Relaxed crystal structures

Mg2Ti3O8 (P63mc), relaxed in HSE06:
{"group": "P6_3mc", "cell": {"a": 5.9, "c": 9.359}, "sites": [["Mg", "2b", "1/3", "2/3", 0], ["Mg", "2b", "1/3", "2/3", 0.3932], ["Ti", "6c", 0.1628, 0.8372, 0.6727], ["O", "2a", 0, 0, 0.0664], ["O", "2b", "1/3", "2/3", 0.7851], ["O", "6c", 0.163, 0.837, 0.2704], ["O", "6c", 0.4809, 0.5191, 0.5513]]}

Mg2Hf3O8 (P63mc), relaxed in HSE06:
{"group": "P6_3mc", "cell": {"a": 6.319, "c": 9.349}, "sites": [["Mg", "2b", "1/3", "2/3", 0], ["Mg", "2b", "1/3", "2/3", 0.3742], ["Hf", "6c", 0.1643, 0.8357, 0.6616], ["O", "2a", 0, 0, 0.0541], ["O", "2b", "1/3", "2/3", 0.7802], ["O", "6c", 0.1696, 0.8304, 0.2597], ["O", "6c", 0.4814, 0.5186, 0.5331]]}

Ca2Zr3O8 (C2/m), relaxed in HSE06:
{"group": "C2/m", "cell": {"a": 12.612, "b": 3.597, "c": 8.99, "beta": 120.05}, "sites": [["Zr", "2a", 0, 0, 0], ["Zr", "4i", 0.5941, 0, 0.4239], ["Ca", "4i", 0.2245, 0, 0.8209], ["O", "4i", 0.5659, 0, 0.1754], ["O", "4i", 0.585, 0, 0.6593], ["O", "4i", 0.1624, 0, 0.0184], ["O", "4i", 0.1718, 0, 0.5038]]}

Ca2Zr3O8 (P-1), relaxed in HSE06:
{"group": "P-1", "cell": {"a": 6.33, "b": 7.55, "c": 8.104, "alpha": 76.07, "beta": 73.65, "gamma": 72.2}, "sites": [["Zr", "1a", 0, 0, 0], ["Zr", "1c", 0, 0.5, 0], ["Zr", "2i", 0.8063, 0.2074, 0.4352], ["Zr", "2i", 0.4394, 0.0723, 0.202], ["Ca", "2i", 0.5886, 0.3857, 0.8231], ["Ca", "2i", 0.1657, 0.3242, 0.6158], ["O", "2i", 0.6869, 0.6514, 0.9046], ["O", "2i", 0.151, 0.1054, 0.4112], ["O", "2i", 0.2439, 0.9346, 0.7593], ["O", "2i", 0.7753, 0.4336, 0.2345], ["O", "2i", 0.8191, 0.3976, 0.5638], ["O", "2i", 0.3141, 0.9502, 0.0622], ["O", "2i", 0.4764, 0.8108, 0.3696], ["O", "2i", 0.979, 0.2782, 0.9048]]}

Ca2Hf3O8 (P-1), relaxed in HSE06:
{"group": "P-1", "cell": {"a": 6.31, "b": 7.543, "c": 8.074, "alpha": 75.94, "beta": 73.59, "gamma": 72.19}, "sites": [["Hf", "1a", 0, 0, 0], ["Hf", "1c", 0, 0.5, 0], ["Hf", "2i", 0.8065, 0.2061, 0.4341], ["Hf", "2i", 0.4393, 0.0714, 0.2019], ["Ca", "2i", 0.589, 0.3864, 0.8231], ["Ca", "2i", 0.1654, 0.3262, 0.6158], ["O", "2i", 0.6888, 0.652, 0.9044], ["O", "2i", 0.1508, 0.1038, 0.4092], ["O", "2i", 0.2428, 0.9339, 0.7594], ["O", "2i", 0.7752, 0.4326, 0.2347], ["O", "2i", 0.8197, 0.3955, 0.5639], ["O", "2i", 0.314, 0.9511, 0.0615], ["O", "2i", 0.4775, 0.8119, 0.3707], ["O", "2i", 0.9795, 0.2782, 0.9056]]}

Ba2Th3O8 (P-1), relaxed in HSE06:
{"group": "P-1", "cell": {"a": 7.145, "b": 8.378, "c": 9.056, "alpha": 76.02, "beta": 73.55, "gamma": 72.61}, "sites": [["Th", "1a", 0, 0, 0], ["Th", "1c", 0, 0.5, 0], ["Th", "2i", 0.8092, 0.1983, 0.428], ["Th", "2i", 0.4325, 0.0728, 0.1999], ["Ba", "2i", 0.5922, 0.3897, 0.8183], ["Ba", "2i", 0.1747, 0.3185, 0.6133], ["O", "2i", 0.6982, 0.6557, 0.9045], ["O", "2i", 0.1476, 0.0955, 0.4076], ["O", "2i", 0.2463, 0.94, 0.7606], ["O", "2i", 0.7808, 0.435, 0.2325], ["O", "2i", 0.8276, 0.3839, 0.5541], ["O", "2i", 0.3172, 0.9519, 0.0536], ["O", "2i", 0.4611, 0.8176, 0.3638], ["O", "2i", 0.9739, 0.2774, 0.9055]]}

Ca3Ta2O8 (P-1), relaxed in HSE06:
{"group": "P-1", "cell": {"a": 6.391, "b": 7.422, "c": 8.03, "alpha": 77.12, "beta": 73.91, "gamma": 72.83}, "sites": [["Ta", "1a", 0, 0, 0], ["Ta", "1c", 0, 0.5, 0], ["Ta", "2i", 0.8183, 0.196, 0.4316], ["Ca", "2i", 0.4406, 0.0824, 0.2012], ["Ca", "2i", 0.5713, 0.3915, 0.8168], ["Ca", "2i", 0.1641, 0.3137, 0.6123], ["O", "2i", 0.7153, 0.6021, 0.9174], ["O", "2i", 0.1348, 0.0981, 0.4347], ["O", "2i", 0.1835, 0.9364, 0.7634], ["O", "2i", 0.8043, 0.4194, 0.2345], ["O", "2i", 0.8219, 0.3907, 0.5595], ["O", "2i", 0.2888, 0.9212, 0.0711], ["O", "2i", 0.4692, 0.8014, 0.4223], ["O", "2i", 1.0395, 0.2613, 0.915]]}

Ca2Hf3O8 (P-1), relaxed in HSE06:
{"group": "P-1", "cell": {"a": 8.072, "b": 8.309, "c": 9.921, "alpha": 65.65, "beta": 63.76, "gamma": 90.63}, "sites": [["Hf", "1a", 0, 0, 0], ["Hf", "2i", 0.4349, 0.1962, 0.0081], ["Hf", "2i", 0.9222, 0.1852, 0.3145], ["Hf", "2i", 0.1372, 0.7036, 0.3349], ["Hf", "2i", 0.7182, 0.5765, 0.3375], ["Ca", "2i", 0.8199, 0.3942, 0.9846], ["Ca", "2i", 0.5577, 0.9562, 0.3269], ["Ca", "2i", 0.3103, 0.2926, 0.3469], ["O", "2i", 0.8587, 0.4254, 0.2165], ["O", "2i", 0.3687, 0.9202, 0.1619], ["O", "2i", 0.7189, 0.8064, 0.1387], ["O", "2i", 0.2088, 0.2816, 0.1367], ["O", "2i", 0.5329, 0.2233, 0.1509], ["O", "2i", 0.0198, 0.7738, 0.1812], ["O", "2i", 0.3327, 0.5979, 0.1863], ["O", "2i", 0.8848, 0.1192, 0.1495], ["O", "2i", 0.5157, 0.6421, 0.5175], ["O", "2i", -0.0266, 0.1922, 0.4999], ["O", "2i", 0.3104, 0.005, 0.517], ["O", "2i", 0.8513, 0.5216, 0.477]]}

Ca2Hf3O8 (P-1), relaxed in HSE06:
{"group": "P-1", "cell": {"a": 6.343, "b": 7.448, "c": 8.043, "alpha": 78.29, "beta": 73.37, "gamma": 71.46}, "sites": [["Hf", "1a", 0, 0, 0], ["Hf", "1c", 0, 0.5, 0], ["Hf", "2i", 0.8073, 0.1932, 0.4381], ["Ca", "2i", 0.4345, 0.082, 0.1935], ["Hf", "2i", 0.5511, 0.3935, 0.8079], ["Ca", "2i", 0.1634, 0.3054, 0.6191], ["O", "2i", 0.6855, 0.5631, 0.918], ["O", "2i", 0.1388, 0.1111, 0.4326], ["O", "2i", 0.2109, 0.9355, 0.7531], ["O", "2i", 0.7707, 0.4386, 0.2445], ["O", "2i", 0.7936, 0.4245, 0.5919], ["O", "2i", 0.3088, 0.8675, 0.0812], ["O", "2i", 0.476, 0.7832, 0.3667], ["O", "2i", 1.1142, 0.236, 0.9336]]}

Ca2Zr3O8 (P-1), relaxed in LAK:
{"group": "P-1", "cell": {"a": 6.401, "b": 7.545, "c": 8.155, "alpha": 77.94, "beta": 73.59, "gamma": 71.75}, "sites": [["Zr", "1a", 0, 0, 0], ["Zr", "1c", 0, 0.5, 0], ["Zr", "2i", 0.8061, 0.1929, 0.4355], ["Ca", "2i", 0.433, 0.084, 0.1945], ["Zr", "2i", 0.5561, 0.393, 0.8073], ["Ca", "2i", 0.1659, 0.3063, 0.6169], ["O", "2i", 0.6835, 0.5692, 0.9165], ["O", "2i", 0.1363, 0.1165, 0.4314], ["O", "2i", 0.2121, 0.9374, 0.7531], ["O", "2i", 0.7659, 0.4413, 0.2453], ["O", "2i", 0.7952, 0.4264, 0.594], ["O", "2i", 0.313, 0.8714, 0.0804], ["O", "2i", 0.4735, 0.7865, 0.3698], ["O", "2i", 0.1054, 0.2399, 0.9296]]}

Yb2Hf3O8 (P-1), relaxed in HSE06:
{"group": "P-1", "cell": {"a": 6.349, "b": 7.55, "c": 8.109, "alpha": 76.08, "beta": 73.67, "gamma": 72.39}, "sites": [["Hf", "1a", 0, 0, 0], ["Hf", "1c", 0, 0.5, 0], ["Hf", "2i", 0.8072, 0.2045, 0.4321], ["Hf", "2i", 0.4383, 0.0727, 0.2013], ["Yb", "2i", 0.5893, 0.3887, 0.8223], ["Yb", "2i", 0.1694, 0.3196, 0.6147], ["O", "2i", 0.6937, 0.6529, 0.9033], ["O", "2i", 0.1492, 0.1038, 0.4085], ["O", "2i", 0.2424, 0.9354, 0.7599], ["O", "2i", 0.777, 0.4312, 0.2329], ["O", "2i", 0.8196, 0.3963, 0.5592], ["O", "2i", 0.3133, 0.953, 0.06], ["O", "2i", 0.4716, 0.8148, 0.3697], ["O", "2i", 0.9783, 0.2783, 0.9054]]}
